Relaxed point defects in ZnAlAsSe (R3m)

Each is one defect in a periodic cell, named by the atoms that it adds and removes. Nearby atoms may have rearranged, and its site needn't be the most stable one. Unless it was free, the lattice is the bulk crystal's, which may come from another functional.

Se in place of one Al atom (Al11As12Se13Zn12, charge +3), relaxed in r2SCAN+rVV10:
48
Lattice="-7.9937 2.3076 -6.5212 -1.9984 -8.0765 -6.5212 -9.9921 1.1538 6.5212" pbc="T T T"
As -9.945 -5.751 -10.644
Al -10.009 -3.453 -9.858
Se -4.016 -6.916 -7.399
Se -13.975 -3.455 -7.358
Se -6.002 -3.466 -7.391
Se -9.984 -3.447 -7.419
Se -7.994 -0.026 -7.404
Zn -11.944 -4.635 -6.599
Zn -8.014 -4.635 -6.606
Zn -15.932 -4.664 -6.521
Zn -4.022 -4.624 -6.511
Zn -10.003 -1.156 -6.514
Zn -6.017 -1.169 -6.51
Zn -8.083 2.252 -6.521
As -15.986 -4.613 -4.114
As -7.9 -4.568 -4.124
As -4.032 -4.605 -4.106
As -12.089 -4.53 -4.14
As -17.981 -1.168 -4.116
As -14.028 -1.178 -4.107
As -5.999 -1.199 -4.105
As -9.983 -1.126 -4.104
As -11.953 2.294 -4.102
Se -9.996 -5.778 -3.378
Al -14.036 -5.83 -3.279
Al -16.008 -2.325 -3.289
Al -4.003 -2.318 -3.294
Al -8.022 -2.219 -3.251
Al -5.986 1.125 -3.339
Al -9.94 1.176 -3.33
Al -5.928 -5.845 -3.247
Al -11.956 -2.189 -3.247
Al -13.86 1.119 -3.247
Se -9.995 -5.774 -0.861
Se -12.009 -2.303 -0.855
Se -3.984 -2.304 -0.871
Se -13.994 1.131 -0.856
Se -9.997 1.148 -0.89
Se -5.972 1.145 -0.902
Se -7.983 -2.298 -0.84
Zn -7.984 0.05 -0.082
Zn -10.005 -3.399 -0.003
Zn -5.966 -3.438 0.003
Zn -11.991 0 0.019
Zn -4.003 -0.014 0.01
As -7.96 -0.129 2.379
As -12.003 -0.014 2.42
Al -10.06 -1.176 3.235

Se in place of one Al atom (Al11As12Se13Zn12, charge +2, atomic moments summing to 0.6 μB), relaxed in r2SCAN+rVV10:
48
Lattice="-7.9937 2.3076 -6.5212 -1.9984 -8.0765 -6.5212 -9.9921 1.1538 6.5212" pbc="T T T"
As -9.962 -5.756 -10.572
Al -10.003 -3.435 -9.854
Se -3.988 -6.932 -7.379
Se -14.01 -3.458 -7.4
Se -5.986 -3.457 -7.405
Se -9.991 -3.434 -7.423
Se -7.992 0.013 -7.382
Zn -8.004 -4.63 -6.663
Zn -11.978 -4.616 -6.642
Zn -15.948 -4.657 -6.467
Zn -4.014 -4.626 -6.514
Zn -6.013 -1.163 -6.514
Zn -9.999 -1.143 -6.516
Zn -8.038 2.282 -6.445
As -12.058 -4.561 -4.201
As -7.927 -4.582 -4.22
As -15.95 -4.625 -4.066
As -4.031 -4.61 -4.108
As -14.008 -1.169 -4.107
As -6.002 -1.194 -4.107
As -17.972 -1.125 -4.066
As -9.99 -1.131 -4.105
As -11.965 2.289 -4.105
Se -9.981 -5.769 -3.43
Al -13.991 -5.826 -3.265
Al -5.966 -5.827 -3.292
Al -15.993 -2.316 -3.302
Al -8.024 -2.262 -3.295
Al -4.005 -2.319 -3.303
Al -11.957 -2.234 -3.27
Al -13.906 1.139 -3.27
Al -5.973 1.124 -3.336
Al -9.961 1.166 -3.312
Se -11.995 -2.314 -0.862
Se -8 -2.334 -0.882
Se -3.995 -2.311 -0.878
Se -13.992 1.144 -0.862
Se -10.008 1.143 -0.885
Se -5.972 1.131 -0.907
Se -9.989 -5.774 -0.601
Zn -7.99 0.005 -0.125
Zn -5.985 -3.456 0
Zn -11.999 -0.011 0.017
Zn -3.996 -0.017 0.006
Zn -10.003 -3.417 0.054
As -7.977 -0.093 2.316
As -12.004 -0.013 2.425
Al -10.037 -1.135 3.254

Zn in place of one As atom (Al12As11Se12Zn13, charge +3), relaxed in r2SCAN+rVV10:
48
Lattice="-7.9937 2.3076 -6.5212 -1.9984 -8.0765 -6.5212 -9.9921 1.1538 6.5212" pbc="T T T"
Al -9.99 -3.192 -9.767
Zn -9.991 -5.763 -8.925
Se -4.058 -6.89 -7.405
Se -14.02 -3.452 -7.401
Se -10 -3.494 -7.368
Se -5.965 -3.445 -7.395
Se -7.995 -0.065 -7.407
Zn -15.993 -4.645 -6.541
Zn -12.095 -4.591 -6.451
Zn -7.914 -4.556 -6.455
Zn -14.017 -1.166 -6.499
Zn -10.045 -1.07 -6.497
As -16.001 -4.555 -4.131
As -11.995 -4.601 -4.068
As -7.995 -4.617 -4.074
As -4.021 -4.612 -4.12
As -17.94 -1.198 -4.131
As -9.952 -1.179 -4.107
As -6.005 -1.179 -4.126
As -13.971 -1.144 -4.104
As -11.994 2.354 -4.108
Al -9.994 -5.771 -3.344
Al -14.009 -5.75 -3.344
Al -5.999 -5.742 -3.293
Al -15.94 -2.281 -3.286
Al -11.995 -2.295 -3.319
Al -7.971 -2.326 -3.293
Al -3.988 -2.303 -3.342
Al -13.981 1.142 -3.318
Al -10.173 1.05 -3.258
Al -5.75 1.013 -3.242
Se -9.979 -5.758 -0.885
Se -11.975 -2.287 -0.891
Se -8.001 -2.332 -0.881
Se -4.029 -2.326 -0.911
Se -13.959 1.158 -0.892
Se -9.985 1.156 -0.842
Se -6.032 1.177 -0.847
Zn -13.951 -3.421 -0.001
Zn -10.019 -3.445 -0.021
Zn -3.96 -0.086 0.023
Zn -15.933 0.014 -0.01
Zn -8.021 -0.097 0.075
Zn -12.064 -0.045 0.071
As -11.981 0.006 2.458
As -7.985 -0.014 2.458
Al -9.988 -1.184 3.176
Zn -10.019 1.141 5.901

Al in place of one Se atom (Al13As12Se11Zn12, charge -2, atomic moments summing to 0.5 μB), relaxed in r2SCAN+rVV10:
48
Lattice="-7.9937 2.3076 -6.5212 -1.9984 -8.0765 -6.5212 -9.9921 1.1538 6.5212" pbc="T T T"
As -10.013 -5.783 -10.472
Al -9.959 -3.438 -9.831
Se -5.964 -3.445 -7.475
Se -14.028 -3.496 -7.441
Se -9.994 -3.45 -7.398
Se -3.984 -6.959 -7.345
Se -8.015 0.032 -7.345
Zn -7.95 -4.597 -6.608
Zn -16.15 -4.714 -6.542
Zn -12.043 -4.585 -6.541
Zn -4.004 -4.634 -6.533
Zn -6.016 -1.152 -6.53
Zn -9.992 -1.149 -6.503
Zn -19.835 -4.518 -6.349
As -7.927 -4.58 -4.221
As -13.978 -1.149 -4.156
As -15.933 -4.642 -4.083
As -11.972 -4.619 -4.144
As -3.978 -4.613 -4.108
As -9.997 -1.155 -4.08
As -17.981 -1.1 -4.087
As -5.982 -1.144 -4.106
As -11.991 2.299 -4.078
Al -15.98 -2.306 -3.394
Al -13.942 -5.751 -3.259
Al -5.99 -5.754 -3.338
Al -9.897 -5.713 -3.338
Al -12.002 -2.329 -3.332
Al -7.977 -2.316 -3.336
Al -3.983 -2.303 -3.32
Al -10.008 1.141 -3.253
Al -14.01 1.151 -3.328
Al -5.956 1.166 -3.312
Al -9.98 -5.773 -0.896
Se -8.043 -2.332 -0.917
Se -4.013 -2.314 -0.884
Se -12.048 -2.247 -0.898
Se -13.962 1.071 -0.894
Se -5.992 1.138 -0.88
Se -10.015 1.138 -0.834
Zn -10.17 -3.567 -0.027
Zn -6.055 -3.499 -0.049
Zn -7.997 -0.069 -0.012
Zn -3.999 0.001 0.02
Zn -12.005 -0.012 0.065
As -7.986 0.016 2.384
As -11.969 0.009 2.478
Al -9.951 -1.13 3.261
